Relaxed structures from a DFT study of interstitial H at the Ga core of the 30° Shockley partial in GaAs (F-43m)

They can include metastable forms and reference structures, such as a clean host or a free molecule. Learned potentials proposed many of the starting structures, and made any amorphous part.

The defect in the perfect supercell (As288Ga288H, charge +1), relaxed in r2SCAN:
577
Lattice="20.8284 -19.6372 0 20.8284 19.6372 0 0 0 16.0337" pbc="T T T"
As 20.83 -17.181 -0.001
Ga 23.145 -16.363 -0.001
As 16.2 -13.91 0
As 23.143 -13.909 0
Ga 18.515 -13.092 0
Ga 25.457 -13.092 0
As 11.572 -10.637 -0.001
As 18.514 -10.638 0
As 25.456 -10.637 0.001
Ga 13.886 -9.819 -0.001
Ga 20.827 -9.819 0
As 13.886 -7.365 -0.001
As 20.825 -7.365 0
As 27.766 -7.364 0.002
Ga 9.259 -6.546 -0.001
Ga 16.199 -6.547 0
Ga 23.137 -6.545 0.001
As 9.258 -4.092 -0.001
As 16.199 -4.093 0
As 23.138 -4.091 0.001
As 30.065 -4.076 0.004
Ga 4.633 -3.272 -0.001
Ga 11.572 -3.276 -0.001
Ga 18.512 -3.275 0
Ga 25.448 -3.268 0.001
As 4.63 -0.818 -0.001
As 11.571 -0.821 -0.001
As 18.513 -0.821 -0.001
As 25.452 -0.815 0.001
As 32.398 -0.813 0.002
As 39.346 -0.813 -0.001
Ga 0.006 0.004 -0.001
Ga 6.945 -0.002 -0.001
Ga 13.885 -0.005 -0.001
Ga 20.826 -0.001 0
Ga 27.764 0.006 0.001
As 6.943 2.453 -0.001
As 13.886 2.451 -0.002
As 27.769 2.458 0
As 34.714 2.455 0
Ga 9.257 3.266 -0.001
Ga 16.201 3.264 -0.001
Ga 23.141 3.273 -0.001
Ga 30.082 3.278 0
Ga 37.029 3.274 -0.001
As 9.254 5.723 -0.001
As 30.085 5.73 -0.001
Ga 11.568 6.53 -0.001
Ga 32.4 6.547 -0.001
Ga 27.773 9.82 -0.002
As 27.774 12.274 -0.002
Ga 18.528 16.373 -0.001
H 34.185 -6.993 0.947
Ga 19.673 -16.363 2.004
As 19.672 -13.91 2.004
As 26.613 -13.91 2.004
Ga 15.043 -13.091 2.004
Ga 21.986 -13.092 2.004
As 15.043 -10.637 2.003
As 21.985 -10.637 2.004
As 28.925 -10.638 2.005
Ga 10.415 -9.818 2.003
Ga 17.357 -9.819 2.004
Ga 24.297 -9.819 2.005
As 10.415 -7.365 2.003
As 17.356 -7.365 2.004
As 24.294 -7.364 2.005
As 31.159 -7.378 2.028
Ga 12.729 -6.547 2.003
Ga 19.669 -6.547 2.004
Ga 26.603 -6.54 2.005
As 5.788 -4.091 2.003
As 12.729 -4.093 2.004
As 19.669 -4.093 2.004
As 26.605 -4.088 2.008
As 33.543 -4.008 2.027
Ga 8.102 -3.274 2.003
Ga 15.042 -3.276 2.004
Ga 21.981 -3.272 2.005
Ga 28.911 -3.261 2.015
Ga 35.9 -3.266 2.019
As 1.16 -0.816 2.004
As 8.101 -0.82 2.003
As 15.042 -0.821 2.003
As 21.983 -0.818 2.004
As 28.922 -0.811 2.007
As 35.871 -0.815 2.004
Ga 3.475 0.001 2.003
Ga 10.415 -0.004 2.003
Ga 17.356 -0.005 2.003
Ga 24.295 0.002 2.005
Ga 31.234 0.009 2.005
Ga 38.19 0.004 2.004
As 3.472 2.455 2.004
As 10.414 2.451 2.004
As 17.358 2.45 2.002
As 24.298 2.456 2.003
As 31.241 2.46 2.004
As 38.186 2.456 2.004
Ga 5.787 3.271 2.004
Ga 12.728 3.264 2.003
Ga 19.671 3.269 2.002
Ga 26.611 3.276 2.004
Ga 33.556 3.275 2.004
As 12.728 5.722 2.004
As 19.674 5.725 2.001
As 26.614 5.729 2.003
As 33.557 5.728 2.003
Ga 8.098 6.54 2.005
Ga 15.044 6.529 2.003
Ga 21.988 6.544 2.001
Ga 28.928 6.548 2.003
As 15.051 8.993 2.006
As 21.989 8.999 2
As 28.929 9.001 2.003
Ga 10.417 9.79 2.019
Ga 17.37 9.81 1.997
Ga 24.304 9.819 2.002
As 17.367 12.268 2.006
As 24.304 12.273 2.002
Ga 19.688 13.096 2.003
Ga 26.619 13.092 2.002
As 19.676 15.549 2.004
Ga 21.994 16.368 2.002
Ga 33.298 -6.363 2.441
As 20.83 -17.181 4.008
Ga 23.145 -16.364 4.008
As 16.201 -13.908 4.008
As 23.142 -13.91 4.008
Ga 18.515 -13.091 4.008
Ga 25.455 -13.094 4.009
As 11.572 -10.637 4.007
As 18.514 -10.637 4.008
As 25.453 -10.639 4.009
Ga 13.886 -9.819 4.008
Ga 20.827 -9.819 4.008
Ga 27.765 -9.823 4.013
As 13.886 -7.365 4.008
As 20.826 -7.365 4.008
As 27.735 -7.367 4.022
Ga 9.26 -6.546 4.007
Ga 16.199 -6.547 4.008
Ga 23.137 -6.545 4.01
As 9.258 -4.092 4.007
As 16.199 -4.093 4.008
As 23.137 -4.091 4.01
As 30.07 -4.08 4.021
As 37.037 -4.077 4.023
Ga 4.633 -3.272 4.007
Ga 11.572 -3.275 4.008
Ga 18.512 -3.275 4.008
Ga 25.447 -3.269 4.013
As 4.63 -0.818 4.008
As 11.571 -0.821 4.008
As 18.513 -0.821 4.008
As 25.453 -0.816 4.01
As 32.391 -0.783 4.022
As 39.345 -0.813 4.009
Ga 0.006 0.004 4.008
Ga 6.944 -0.002 4.008
Ga 13.885 -0.005 4.008
Ga 20.826 -0.001 4.008
Ga 27.764 0.007 4.013
Ga 34.717 0.008 4.013
As 6.942 2.453 4.008
As 13.886 2.451 4.008
As 20.828 2.453 4.007
As 27.769 2.459 4.009
As 34.715 2.459 4.009
Ga 9.256 3.266 4.008
Ga 16.2 3.264 4.006
Ga 23.142 3.273 4.007
Ga 30.082 3.278 4.009
Ga 37.03 3.276 4.009
As 9.253 5.723 4.009
As 16.203 5.721 4.006
As 23.144 5.727 4.006
As 30.085 5.73 4.007
Ga 11.568 6.527 4.011
Ga 18.517 6.54 4.004
Ga 25.458 6.547 4.007
Ga 32.4 6.547 4.008
As 11.561 8.988 4.023
As 18.519 8.997 4.004
As 25.459 9.001 4.006
Ga 13.869 9.789 4.006
Ga 20.835 9.818 4.004
Ga 27.773 9.82 4.007
As 20.835 12.272 4.006
As 27.774 12.273 4.006
Ga 16.222 13.118 4.006
Ga 23.151 13.093 4.006
As 23.146 15.547 4.007
Ga 18.531 16.374 4.01
Ga 30.027 -6.534 4.056
Ga 32.37 -3.222 4.055
As 13.906 12.259 4.079
Ga 19.673 -16.363 6.013
As 19.671 -13.909 6.013
As 26.612 -13.911 6.013
Ga 15.043 -13.09 6.013
Ga 21.985 -13.092 6.013
As 15.043 -10.637 6.012
As 21.983 -10.638 6.013
As 28.922 -10.639 6.017
Ga 10.416 -9.819 6.011
Ga 17.357 -9.819 6.012
Ga 24.296 -9.819 6.015
Ga 31.231 -9.82 6.026
As 10.416 -7.365 6.011
As 17.356 -7.365 6.012
As 24.286 -7.365 6.018
As 31.231 -7.363 6.028
Ga 12.73 -6.547 6.012
Ga 19.669 -6.547 6.013
Ga 26.591 -6.54 6.029
As 5.788 -4.091 6.011
As 12.729 -4.093 6.012
As 19.669 -4.093 6.012
As 26.604 -4.087 6.019
As 33.552 -4.08 6.027
Ga 8.102 -3.274 6.012
Ga 15.042 -3.276 6.012
Ga 21.981 -3.273 6.014
Ga 28.912 -3.261 6.027
Ga 35.869 -3.261 6.026
As 1.159 -0.817 6.012
As 8.101 -0.82 6.012
As 15.043 -0.821 6.012
As 21.983 -0.819 6.012
As 28.921 -0.81 6.018
As 35.871 -0.811 6.016
Ga 3.475 0 6.012
Ga 10.415 -0.004 6.012
Ga 17.356 -0.005 6.011
Ga 24.295 0.002 6.014
Ga 31.23 0.02 6.029
Ga 38.189 0.005 6.014
As 3.472 2.454 6.012
As 10.414 2.452 6.012
As 17.358 2.451 6.01
As 24.299 2.456 6.011
As 31.239 2.468 6.017
As 38.186 2.457 6.013
Ga 5.786 3.271 6.013
Ga 12.728 3.265 6.012
Ga 19.671 3.27 6.01
Ga 26.611 3.276 6.013
Ga 33.556 3.277 6.014
As 12.729 5.722 6.014
As 19.673 5.725 6.008
As 26.614 5.729 6.011
As 33.557 5.73 6.012
Ga 8.097 6.541 6.015
Ga 15.043 6.537 6.008
Ga 21.988 6.545 6.009
Ga 28.928 6.548 6.012
As 15.045 8.997 6.006
As 21.988 8.999 6.008
As 28.93 9.001 6.011
Ga 17.361 9.816 6.005
Ga 24.304 9.819 6.009
As 17.361 12.272 6.006
As 24.304 12.273 6.009
Ga 19.679 13.094 6.008
Ga 26.619 13.092 6.01
As 19.677 15.548 6.014
Ga 21.993 16.367 6.012
Ga 33.54 -6.533 6.067
As 20.829 -17.182 8.017
Ga 23.144 -16.364 8.017
As 16.2 -13.909 8.017
As 23.142 -13.91 8.017
Ga 18.514 -13.091 8.017
Ga 25.455 -13.093 8.018
As 11.572 -10.636 8.016
As 18.513 -10.637 8.017
As 25.453 -10.638 8.019
Ga 13.886 -9.819 8.016
Ga 20.827 -9.819 8.018
Ga 27.763 -9.819 8.021
As 13.886 -7.365 8.016
As 20.823 -7.365 8.019
As 27.761 -7.364 8.023
Ga 9.261 -6.546 8.015
Ga 16.199 -6.547 8.017
Ga 23.132 -6.544 8.022
Ga 30.069 -6.54 8.031
As 9.258 -4.092 8.016
As 16.199 -4.093 8.016
As 23.137 -4.091 8.019
As 30.078 -4.086 8.024
As 37.031 -4.088 8.02
Ga 4.633 -3.272 8.016
Ga 11.572 -3.275 8.016
Ga 18.512 -3.276 8.016
Ga 25.447 -3.268 8.023
Ga 32.389 -3.26 8.03
As 4.63 -0.818 8.016
As 11.572 -0.821 8.016
As 18.514 -0.822 8.014
As 25.451 -0.815 8.02
As 32.396 -0.809 8.023
As 39.345 -0.815 8.017
Ga 0.004 0.002 8.016
Ga 6.944 -0.002 8.016
Ga 13.886 -0.005 8.016
Ga 20.826 -0.002 8.016
Ga 27.763 0.007 8.022
Ga 34.712 0.008 8.02
As 6.943 2.453 8.017
As 13.886 2.45 8.016
As 20.829 2.453 8.014
As 27.768 2.46 8.019
As 34.714 2.459 8.018
Ga 9.257 3.268 8.017
Ga 16.2 3.266 8.013
Ga 23.142 3.273 8.015
Ga 30.081 3.282 8.021
Ga 37.029 3.276 8.017
As 9.255 5.724 8.017
As 16.202 5.722 8.01
As 23.145 5.727 8.013
As 30.084 5.733 8.018
Ga 11.568 6.539 8.017
Ga 18.516 6.542 8.011
Ga 25.458 6.547 8.015
Ga 32.4 6.548 8.017
As 11.569 8.997 8.02
As 18.517 8.998 8.009
As 25.46 9.001 8.013
Ga 13.882 9.81 8.011
Ga 20.833 9.818 8.011
Ga 27.774 9.819 8.015
As 13.894 12.267 8.028
As 20.834 12.273 8.01
As 27.776 12.273 8.013
Ga 16.207 13.098 8.01
Ga 23.149 13.093 8.012
As 23.147 15.547 8.015
Ga 18.519 16.37 8.017
Ga 19.673 -16.363 10.021
As 19.671 -13.909 10.021
As 26.613 -13.911 10.021
Ga 15.043 -13.09 10.021
Ga 21.985 -13.092 10.021
As 15.043 -10.637 10.021
As 21.984 -10.638 10.022
As 28.925 -10.639 10.021
Ga 10.416 -9.818 10.02
Ga 17.357 -9.819 10.021
Ga 24.296 -9.819 10.023
Ga 31.236 -9.82 10.021
As 10.415 -7.364 10.02
As 17.355 -7.365 10.022
As 24.294 -7.364 10.024
As 31.237 -7.364 10.026
Ga 12.729 -6.547 10.02
Ga 19.667 -6.547 10.023
Ga 26.603 -6.542 10.025
Ga 33.546 -6.538 10.005
As 5.788 -4.091 10.02
As 12.728 -4.093 10.02
As 19.668 -4.093 10.022
As 26.608 -4.088 10.025
As 33.555 -4.086 10.026
Ga 8.103 -3.274 10.02
Ga 15.042 -3.276 10.021
Ga 21.98 -3.272 10.023
Ga 28.918 -3.265 10.025
Ga 35.87 -3.266 10.02
As 1.16 -0.817 10.02
As 8.101 -0.819 10.02
As 15.042 -0.822 10.02
As 21.982 -0.818 10.021
As 28.924 -0.813 10.024
As 35.872 -0.814 10.021
Ga 3.475 0.001 10.02
Ga 10.415 -0.004 10.02
Ga 17.357 -0.008 10.018
Ga 24.294 0.003 10.023
Ga 31.236 0.009 10.025
Ga 38.188 0.004 10.021
As 17.36 2.446 10.014
As 3.472 2.455 10.021
As 10.414 2.452 10.02
As 24.298 2.457 10.021
As 31.24 2.46 10.023
As 38.186 2.457 10.021
Ga 5.786 3.271 10.021
Ga 12.728 3.266 10.02
Ga 19.672 3.269 10.017
Ga 26.61 3.277 10.022
Ga 33.556 3.277 10.022
As 12.729 5.723 10.019
As 19.675 5.724 10.014
As 26.614 5.73 10.02
As 33.557 5.729 10.021
Ga 8.097 6.543 10.021
Ga 15.044 6.534 10.013
Ga 21.989 6.544 10.016
Ga 28.927 6.549 10.022
As 15.048 8.992 10.008
As 21.991 8.998 10.013
As 28.929 9.002 10.02
Ga 17.362 9.815 10.012
Ga 24.305 9.819 10.017
As 17.367 12.271 10.008
As 24.309 12.273 10.013
Ga 19.682 13.094 10.013
Ga 26.622 13.092 10.017
As 19.676 15.547 10.018
Ga 21.992 16.367 10.019
As 20.83 -17.181 12.025
Ga 23.144 -16.364 12.025
As 16.2 -13.909 12.025
As 23.142 -13.91 12.025
Ga 18.515 -13.091 12.025
Ga 25.456 -13.093 12.025
As 11.572 -10.637 12.025
As 18.514 -10.637 12.025
As 25.455 -10.638 12.026
Ga 13.886 -9.819 12.025
Ga 20.827 -9.819 12.026
Ga 27.766 -9.819 12.024
As 13.885 -7.365 12.025
As 20.826 -7.365 12.027
As 27.763 -7.364 12.028
Ga 9.259 -6.546 12.024
Ga 16.198 -6.547 12.026
Ga 23.137 -6.545 12.027
Ga 30.071 -6.54 12.023
As 9.258 -4.092 12.024
As 16.199 -4.093 12.025
As 23.137 -4.091 12.027
As 30.08 -4.087 12.028
As 37.033 -4.088 12.021
Ga 4.633 -3.271 12.024
Ga 11.572 -3.276 12.024
Ga 18.512 -3.275 12.026
Ga 25.448 -3.269 12.026
Ga 32.389 -3.261 12.023
As 4.631 -0.818 12.024
As 11.571 -0.821 12.024
As 18.513 -0.82 12.024
As 25.453 -0.816 12.027
As 32.397 -0.811 12.027
As 39.345 -0.816 12.024
Ga 0.004 0.003 12.024
Ga 6.945 -0.001 12.024
Ga 13.885 -0.006 12.024
Ga 20.825 -0.001 12.025
Ga 27.764 0.007 12.026
Ga 34.713 0.005 12.024
As 13.886 2.45 12.023
As 6.943 2.453 12.024
As 20.828 2.454 12.023
As 27.768 2.459 12.026
As 34.714 2.457 12.026
Ga 9.257 3.268 12.024
Ga 16.203 3.256 12.018
Ga 23.141 3.274 12.024
Ga 30.082 3.277 12.027
Ga 37.029 3.275 12.025
As 9.256 5.724 12.024
As 16.209 5.708 12.008
As 23.143 5.728 12.022
As 30.085 5.73 12.025
Ga 11.57 6.536 12.022
Ga 18.52 6.537 12.018
Ga 25.457 6.547 12.024
Ga 32.4 6.547 12.025
As 11.57 8.995 12.021
As 18.524 8.993 12.011
As 25.459 9.001 12.022
Ga 13.883 9.804 12.005
Ga 20.839 9.816 12.017
Ga 27.773 9.82 12.024
As 13.899 12.264 11.98
As 20.849 12.271 12.008
As 27.773 12.274 12.023
Ga 16.213 13.099 12.005
Ga 23.16 13.094 12.017
As 23.147 15.547 12.023
Ga 18.523 16.369 12.022
Ga 33.519 -6.519 13.919
Ga 19.673 -16.363 14.029
As 19.672 -13.909 14.029
As 26.613 -13.91 14.029
Ga 15.043 -13.091 14.029
Ga 21.986 -13.092 14.029
As 15.043 -10.637 14.029
As 21.985 -10.637 14.03
As 28.926 -10.639 14.028
Ga 10.415 -9.818 14.029
Ga 17.357 -9.819 14.03
Ga 24.297 -9.819 14.03
As 10.415 -7.365 14.028
As 17.355 -7.365 14.03
As 24.296 -7.364 14.032
As 31.231 -7.368 14.031
Ga 12.729 -6.547 14.029
Ga 19.668 -6.547 14.03
Ga 26.606 -6.542 14.03
As 5.788 -4.091 14.028
As 12.728 -4.093 14.029
As 19.669 -4.093 14.03
As 26.606 -4.089 14.031
As 33.557 -4.079 14.03
Ga 8.102 -3.274 14.028
Ga 15.042 -3.276 14.029
Ga 21.981 -3.272 14.03
Ga 28.912 -3.262 14.023
Ga 35.877 -3.265 14.02
As 1.16 -0.816 14.028
As 8.1 -0.82 14.029
As 15.042 -0.821 14.029
As 21.983 -0.818 14.029
As 28.923 -0.811 14.031
As 35.873 -0.815 14.028
Ga 3.475 0.001 14.028
Ga 10.415 -0.005 14.029
Ga 17.356 -0.005 14.029
Ga 24.295 0.003 14.03
Ga 31.237 0.007 14.03
Ga 38.19 0.004 14.027
As 3.473 2.455 14.029
As 10.413 2.451 14.028
As 17.358 2.45 14.027
As 24.298 2.456 14.029
As 31.241 2.458 14.031
As 38.186 2.456 14.029
Ga 5.787 3.271 14.029
Ga 12.727 3.264 14.028
Ga 19.671 3.269 14.027
Ga 26.611 3.276 14.029
Ga 33.556 3.275 14.029
As 12.729 5.721 14.027
As 19.673 5.724 14.025
As 26.614 5.729 14.028
As 33.557 5.728 14.029
Ga 8.098 6.541 14.028
Ga 15.053 6.506 14.01
Ga 21.988 6.545 14.027
Ga 28.928 6.548 14.029
As 15.067 8.959 13.987
As 21.989 8.999 14.025
As 28.929 9.002 14.028
Ga 10.409 9.81 14.02
Ga 17.377 9.804 14.017
Ga 24.304 9.82 14.027
As 17.404 12.264 13.987
As 24.304 12.274 14.026
Ga 19.712 13.095 14.01
Ga 26.619 13.092 14.028
As 19.677 15.548 14.026
Ga 21.994 16.369 14.027
As 14.072 12.142 15.716
Ga 27.769 -9.82 16.032
Ga 30.067 -6.519 16.02
As 37.031 -4.08 16.03
Ga 32.368 -3.264 16.019
Ga 34.715 0.003 16.031
As 20.828 2.453 16.032
As 16.203 5.721 16.03
As 23.143 5.727 16.031
Ga 18.518 6.537 16.029
Ga 25.457 6.547 16.032
As 11.563 8.994 16.031
As 18.522 8.995 16.027
As 25.459 9.001 16.031
Ga 13.904 9.694 16
Ga 20.838 9.818 16.029
As 20.836 12.273 16.029
Ga 16.325 13.117 16
Ga 23.151 13.093 16.032
As 23.146 15.547 16.032
